Relaxed structures from a DFT study of N on O's site in amorphous In-Ga-Zn oxide (In:Ga:Zn = 4:1:1)

They can include metastable forms and reference structures, such as a clean host or a free molecule. Learned potentials proposed many of the starting structures, and made any amorphous part.

A periodic cell (Ga12In48NO101Zn12, charge -1), relaxed in HSE06:
174
Lattice="13.239 0 0 0 13.239 0 0 0 13.239" pbc="T T T"
O 7.066 5.304 0.24
O 4.179 9.864 0.262
O 10.683 10.949 0.298
O 6.018 7.771 0.354
O 11.129 4.957 0.547
O 9.439 7.245 0.618
O 1.669 1.985 0.711
In 0.609 3.953 0.83
O 6.82 11.6 0.827
O 3.802 13.165 0.813
O 11.844 8.373 0.853
In 3.944 7.753 0.952
O 8.96 0.003 1.083
Zn 8.634 1.95 1.063
In 5.326 4.439 1.116
O 0.249 6.057 1.199
Ga 11.542 6.621 1.166
In 4.798 11.476 1.312
In 13.06 0.912 1.411
In 0.152 9.535 1.517
O 6.9 2.61 1.804
O 3.67 5.734 1.864
In 7.561 6.954 1.867
O 4.338 2.781 2.12
O 12.573 2.829 2.21
O 8.926 5.143 2.156
In 10.778 11.641 2.207
Ga 7.787 12.325 2.225
In 2.847 1.08 2.255
O 1.578 8.396 2.387
In 10.781 4.153 2.527
O 1.21 13.009 2.465
O 11.614 0.153 2.705
O 9.443 2.506 2.871
O 6.194 5.405 2.879
Ga 5.794 1.688 2.981
O 11.467 6.149 3.014
O 4.191 8.206 2.992
O 12.451 10.654 2.977
O 9.02 11.304 3.108
Zn 3.058 3.832 3.165
O 1.225 4.497 3.171
In 0.865 6.543 3.192
N 7.429 8.561 3.181
O 4.738 10.986 3.262
In 7.729 3.996 3.367
O 6.813 0.011 3.491
O 4.394 0.564 3.648
In 4.453 6.233 3.848
In 10.811 1.491 4.108
O 2.238 2.121 4.101
In 2.572 8.982 4.165
In 5.676 9.151 4.156
In 0.265 12.407 4.187
In 0.21 3.043 4.284
In 8.567 9.738 4.413
Ga 11.207 7.152 4.494
O 12.981 7.705 4.545
Ga 5.478 12.133 4.495
O 6.616 2.458 4.566
O 11.284 3.617 4.599
O 10.491 8.844 4.695
O 3.985 4.382 4.768
O 2.398 6.863 4.77
O 1.259 10.445 4.835
O 12.751 1.161 4.912
In 12.5 9.7 5.038
O 8.221 5.07 5.109
Ga 3.28 0.82 5.16
O 6.675 10.827 5.176
O 9.642 0.316 5.299
O 5.428 7.274 5.372
O 3.891 9.693 5.593
O 12.114 11.665 5.623
O 1.789 13.04 5.613
In 7.85 1.166 5.704
Zn 5.378 3.425 5.696
O 4.362 12.599 5.936
Zn 2.784 3.55 6.207
In 9.893 4.585 6.223
O 10.722 6.564 6.176
Zn 2.631 11.183 6.262
O 4.058 2.017 6.409
O 0.857 3.131 6.403
In 6.982 6.219 6.381
O 9.118 10.54 6.369
Ga 2.159 6.458 6.582
O 7.92 8.037 6.742
In 10.417 12.155 6.691
In 0.539 0.985 6.824
O 8.786 2.704 6.83
Zn 4.583 8.376 6.934
O 0.429 5.886 6.98
In 9.88 8.628 7.017
O 12.073 8.985 7.076
Zn 7.215 11.02 7.109
O 6.929 13.168 7.076
O 6.04 4.364 7.189
O 3.042 5.044 7.344
Zn 12.291 7.084 7.387
O 11.396 3.862 7.542
O 2.704 7.915 7.534
Ga 13.202 4.23 7.643
In 4.957 0.552 7.666
O 12.002 0.718 7.778
O 1.558 11.239 7.938
O 8.678 5.28 8.017
O 5.752 9.749 8.005
In 10.413 2.122 8.095
O 5.668 6.927 8.052
O 9.608 0.155 8.302
O 1.93 1.062 8.348
In 7.471 3.581 8.548
In 13.043 10.332 8.467
O 11.032 11.039 8.507
In 4.604 5.237 8.692
In 7.067 8.273 8.796
O 6.229 1.732 8.985
O 9.167 8.453 9.093
O 7.789 11.277 9.082
O 4.163 12.544 9.056
O 11.515 6.871 9.173
In 7.781 0.192 9.273
O 0.478 3.925 9.362
Zn 1.92 2.595 9.537
In 1.998 12.562 9.545
In 11.367 12.924 9.533
O 8.948 2.47 9.634
In 9.717 5.987 9.649
In 2.43 7.99 9.562
In 4.937 10.729 9.604
O 0.465 8.716 9.682
O 6.155 4.475 10.037
In 9.482 10.33 9.974
O 3.502 3.588 10.052
O 3.351 6.281 10.136
O 13.12 11.879 10.144
O 3.284 9.672 10.266
Zn 5.234 2.709 10.508
Ga 12.248 7.931 10.495
O 11.392 1.573 10.553
O 10.764 4.42 10.652
O 6.343 8.04 10.766
O 1.367 1.341 10.99
Ga 10.018 2.791 11.124
In 12.783 4.673 11.071
O 10.314 11.98 11.094
O 11.208 9.299 11.192
O 8.518 6.003 11.281
O 7.653 0.126 11.357
Ga 3.167 4.905 11.364
O 5.665 11.145 11.463
O 2.581 12.12 11.496
In 6.405 6.08 11.628
O 4.708 1.345 11.726
Ga 12.909 1.509 11.655
O 12.769 6.663 11.677
Zn 5.788 13.051 11.718
In 12.241 11.345 12.044
O 8.447 10.011 12.063
In 2.57 10.136 12.182
O 1.567 4.858 12.256
In 2.835 0.758 12.383
O 4.652 5.015 12.414
In 6.374 9.424 12.388
O 12.71 3.118 12.475
In 8.748 12.093 12.569
O 9.234 2.956 12.749
O 2.493 8.004 12.685
O 12.577 0.11 12.819
Zn 1.104 6.779 12.828
In 10.083 8.97 12.999
O 0.619 10.42 12.986
In 9.131 5.1 13.107
